Relaxed structures from a DFT study of one impact of a neutral 25 eV Ar atom on a rearranged form of amorphous SiO2 with F; incident along the normal, on a line that passes 0.56 Å from F 1.4 Å below the top and 0.92 Å from Si 2.3 Å below the top

They can include metastable forms, forms that only their symmetry keeps from distorting, and reference structures, such as a clean host or a free molecule. Many lattices were held, and may come from another functional. Learned potentials proposed many of the starting structures, and made any amorphous part.

A slab after an impact (12 F, 12 H, 108 O and 58 Si atoms), relaxed in r2SCAN with the first 38 atoms held:
190
Lattice="11.8639 12.0409 0 -12.2324 12.0409 0 0 0 24.7" pbc="T T F"
H -5.553 8.504 2
H 6.495 8.504 2
H 1.397 2.37 2.221
H -0.609 11.547 2.235
H 1.212 14.411 2.221
H -6.341 16.294 2.189
H 5.707 16.294 2.189
H -0.793 23.588 2.235
O 0.269 11.59 2.618
O 0.085 23.631 2.618
O 0.771 2.226 2.933
O 0.587 14.267 2.933
O -4.071 15.686 3.092
O 7.977 15.686 3.092
H -1.415 4.226 3.212
H -1.599 16.267 3.212
Si -5.477 8.685 3.449
Si 6.571 8.685 3.449
Si -5.627 15.999 3.436
Si 6.421 15.999 3.436
O -4.856 10.182 3.744
O 7.192 10.182 3.744
Si -11.461 12.805 3.654
Si 0.587 12.805 3.654
H 2.94 4.14 3.884
H 2.756 16.181 3.884
Si -2.604 3.98 4.027
Si -2.789 16.021 4.027
O -4.499 7.546 4.092
O -6.972 8.57 4.086
O 5.076 8.57 4.086
O -6.291 14.709 4.147
O 5.757 14.709 4.147
O -4.683 19.587 4.092
O -9.996 12.446 4.21
O 2.052 12.446 4.21
O -5.744 17.223 4.481
O 6.304 17.223 4.481
O 8.887 12.243 4.485
O -2.944 5.421 4.749
O -3.068 12.029 4.664
O -0.383 0.814 4.806
O -0.539 12.886 4.814
O -3.138 17.42 4.802
O -2.204 2.722 4.894
Si -4.356 6.166 4.929
O -2.54 14.662 4.9
Si -4.086 10.818 5.046
Si 7.937 11.012 4.978
Si -4.554 18.222 4.973
O -8.207 10.679 5.117
O 3.912 10.757 5.06
Si 2.815 4.28 5.31
Si -2.054 13.166 5.276
Si 9.963 13.221 5.278
Si 2.545 16.303 5.286
Si -7.754 9.166 5.388
Si 4.313 9.238 5.365
Si -9.008 12.06 5.443
Si 3.06 12.08 5.415
O 2.623 5.864 5.528
O 4.13 13.254 5.532
O -7.884 13.209 5.601
Si -7.045 14.577 5.59
Si 4.957 14.619 5.579
O 2.193 17.846 5.586
O 2.938 8.44 5.707
O 2.773 20.356 5.717
O 8.96 10.066 5.835
O -3.193 9.692 5.902
O 1.369 15.395 5.949
O -8.002 15.825 5.92
O 3.976 15.875 5.882
O 1.638 3.455 6.048
O 6.813 11.579 6.039
O -5.217 11.349 6.092
O -4.535 6.453 6.515
O -4.729 18.483 6.546
Si 2.834 7.063 6.559
Si 2.566 19.018 6.602
O -6.744 8.924 6.683
O 5.293 9.109 6.68
O -9.797 11.895 6.849
O 2.234 11.909 6.806
O -5.972 14.618 6.792
O -2.048 13.108 6.911
O 9.731 13.309 6.865
O 5.842 14.624 6.896
F -1.573 4.411 7.248
O 8.3 15.337 7.259
O -0.87 15.439 7.299
O 4.218 6.851 7.401
Si 9.131 9.861 7.439
Si 0.745 15.384 7.449
O 3.991 18.697 7.363
Si -2.901 9.653 7.495
O -3.53 15.252 7.512
O -0.268 2.524 7.643
Si -1.937 2.836 7.629
Si 1.151 3.198 7.588
O 1.573 7.155 7.571
Si -5.182 11.469 7.714
Si 6.81 11.635 7.678
O 1.388 19.209 7.695
O -3.179 20.31 7.679
Si -2.101 14.515 7.769
Si -7.004 7.903 7.934
Si -4.891 14.479 7.943
Si 7.072 14.597 7.922
Si -4.28 19.161 7.938
Si -4.235 6.844 8.006
O -2.919 8.026 8.011
Si 5.13 8.085 7.952
O -1.46 10.156 7.978
O -1.698 22.475 7.997
O -4.533 12.89 8.115
O 7.846 10.505 8.207
Si 1.815 12.527 8.243
O 7.375 13.029 8.235
O 1.248 14.04 8.179
O -4.153 10.316 8.264
O 5.325 11.456 8.338
Si -10.098 12.527 8.324
O -10.068 14.147 8.258
O 1.181 16.666 8.342
O 1.288 4.622 8.403
O -6.623 11.31 8.406
O -5.579 7.455 8.608
O 6.558 7.656 8.567
Si 0.977 6.164 8.701
O -0.627 6.541 8.765
O 0.573 11.649 8.811
O -11.484 11.883 8.85
Si 0.749 18.173 8.777
O -0.86 18.347 8.795
O -3.316 5.991 9.047
O -3.542 18.164 8.982
O -7.874 8.591 9.096
O 4.282 8.747 9.145
Si -2.055 7.008 9.223
O 3.086 12.499 9.234
O -2.179 2.688 9.274
Si -0.743 10.881 9.27
Si -1.007 23.213 9.276
O -8.91 12.151 9.373
O -1.994 14.256 9.359
O -5.381 14.936 9.42
O 6.636 15.189 9.384
Si 4.557 11.976 9.685
Si -7.419 11.721 9.781
Si -2.151 18.406 9.779
O -1.89 11.744 10.018
O 10.202 12.2 9.974
O 1.627 6.544 10.128
O 1.342 18.496 10.247
O -0.25 9.729 10.298
Si 9.583 13.625 10.43
O -0.668 22.039 10.363
O -6.565 12.855 10.542
O 5.416 13.093 10.458
Si -2.368 13.209 10.528
O -2.026 7.831 10.596
O -2.201 19.82 10.571
Si -7.868 8.923 10.679
Si 4.12 9.189 10.68
Si -5.394 13.944 10.714
Si 6.602 14.184 10.667
O -7.483 10.477 10.818
O 4.32 10.779 10.762
F -1.997 17.203 10.798
O -3.938 13.233 10.931
O 8.044 13.492 10.95
O 2.642 8.773 11.197
O 2.549 20.642 11.302
Si -1.223 20.876 11.331
F -6.75 8.056 11.387
Si -0.888 8.723 11.382
Si 1.78 7.434 11.458
Si 1.474 19.455 11.544
F 5.191 8.455 11.577
F -1.447 2.032 11.701
F -1.507 13.602 11.786
F 6.217 15.044 11.934
O 0.038 20.066 11.944
O 0.3 7.837 11.99
F -5.779 14.79 11.978
F -2.046 21.5 12.523
F 2.487 6.572 12.566
F -1.611 9.47 12.555
F 2.009 18.599 12.749
